Relaxed structures: P4/nmm NdOBr(001) on Amm2 BaTiO3(100)

1 cell of NdOBr(001) on 1 of BaTiO3(100), with [010] along [011]; the film is strained by −0.7% and −1.0% in the plane and +1.7% along its normal. The learned potential PET-MAD placed the film on the substrate, for up to three pairs of terminations. DFT then relaxed up to 6 Å on each side of the interface, with the rest of the substrate held and the rest of the film rigid, and the same atoms of each slab alone.

The interface (5 Ba, 6 Br, 6 Nd, 21 O and 5 Ti atoms), relaxed in r2SCAN+rVV10:
43
Lattice="4.0134 0 0 0.0106 4.0134 0 0 0 56" pbc="T T F"
O 2.067 2.065 7.234
Ba 0.015 4.011 7.282
O 2.048 0.068 9.141
O 0.071 2.046 9.141
Ti 1.984 1.973 9.127
Ba 0.006 0.003 11.178
O 2.067 2.062 11.169
O 2.055 0.081 13.139
Ti 1.97 1.965 13.139
O 0.087 2.055 13.139
Ba 0.005 0.005 15.125
O 2.067 2.062 15.125
O 2.055 0.081 17.111
Ti 1.97 1.965 17.111
O 0.087 2.055 17.111
Ba 0.005 0.005 19.097
O 2.067 2.062 19.097
O 2.06 0.096 21.078
Ti 1.956 1.951 21.063
O 0.101 2.06 21.078
Ba 0.008 0.008 23.138
O 2.079 2.073 23.064
Ti 1.952 1.946 24.947
O 2.091 0.142 25.053
O 0.148 2.09 25.053
Br 2.214 2.206 27.781
Nd 0.205 0.201 29.308
O 2.21 0.199 30.505
O 0.208 2.207 30.505
Nd 2.215 2.207 31.699
Br 0.204 0.2 33.236
Br 2.216 2.207 35.403
Nd 0.204 0.2 36.939
O 2.21 0.201 38.134
O 0.209 2.207 38.135
Nd 2.216 2.208 39.331
Br 0.204 0.2 40.866
Br 2.216 2.207 43.033
Nd 0.202 0.202 44.585
O 2.216 0.204 45.839
O 0.212 2.21 45.841
Nd 2.215 2.21 47.092
Br 0.202 0.205 48.73

The strained slab of P4/nmm NdOBr(001) alone (6 Br, 6 Nd and 6 O atoms), relaxed in r2SCAN+rVV10:
18
Lattice="4.0134 0 0 0.0106 4.0134 0 0 0 34.56" pbc="T T F"
Br 2.233 2.223 6.828
Nd 0.221 0.216 8.45
O 2.228 0.216 9.641
O 0.226 2.223 9.641
Nd 2.233 2.223 10.837
Br 0.221 0.216 12.382
Br 2.233 2.223 14.549
Nd 0.221 0.216 16.085
O 2.227 0.216 17.28
O 0.226 2.222 17.281
Nd 2.233 2.223 18.477
Br 0.221 0.216 20.012
Br 2.233 2.223 22.179
Nd 0.219 0.217 23.731
O 2.232 0.219 24.985
O 0.229 2.225 24.987
Nd 2.232 2.225 26.238
Br 0.218 0.22 27.876

The interface (5 Ba, 6 Br, 6 Nd, 21 O and 5 Ti atoms), relaxed in r2SCAN+rVV10:
43
Lattice="4.0134 0 0 0.0106 4.0134 0 0 0 56" pbc="T T F"
O 2.101 0.146 6.924
O 0.157 2.097 6.923
Ti 1.956 1.95 7.043
Ba 0.008 0.006 8.841
O 2.075 2.068 8.922
O 2.066 0.1 10.909
Ti 1.951 1.947 10.925
O 0.108 2.064 10.909
Ba 0.005 0.005 12.89
O 2.067 2.062 12.89
O 2.055 0.081 14.876
Ti 1.97 1.965 14.876
O 0.087 2.055 14.876
Ba 0.005 0.005 16.862
O 2.067 2.062 16.862
O 2.055 0.081 18.847
Ti 1.97 1.965 18.847
O 0.087 2.055 18.847
Ba 0.009 0.008 20.811
O 2.065 2.06 20.822
O 2.046 0.065 22.846
O 0.069 2.047 22.85
Ti 1.991 1.984 22.867
Ba 0.006 0.007 24.713
O 2.067 2.061 24.759
Br 1.98 0.055 27.962
Nd 3.993 2.062 29.585
O 3.987 0.056 30.771
O 1.986 2.062 30.774
Nd 1.981 0.056 31.971
Br 3.993 2.062 33.504
Br 1.981 0.056 35.671
Nd 3.993 2.062 37.206
O 3.987 0.055 38.403
O 1.986 2.063 38.401
Nd 1.981 0.056 39.598
Br 3.993 2.062 41.133
Br 1.981 0.056 43.3
Nd 3.991 2.063 44.852
O 3.99 0.059 46.108
O 1.991 2.066 46.106
Nd 1.98 0.058 47.359
Br 3.99 2.067 48.998
